Relaxed crystal structures

Ca3Ag2Ge (P-3m1), relaxed in r2SCAN:
{"group": "P-3m1", "cell": {"a": 5.15, "c": 12.686}, "sites": [["Ca", "2c", 0, 0, 0.2443], ["Ca", "2d", "1/3", "2/3", 0.0815], ["Ca", "2d", "1/3", "2/3", 0.5881], ["Ag", "1a", 0, 0, 0], ["Ag", "1b", 0, 0, 0.5], ["Ag", "2d", "1/3", "2/3", 0.3366], ["Ge", "2d", "1/3", "2/3", 0.831]]}
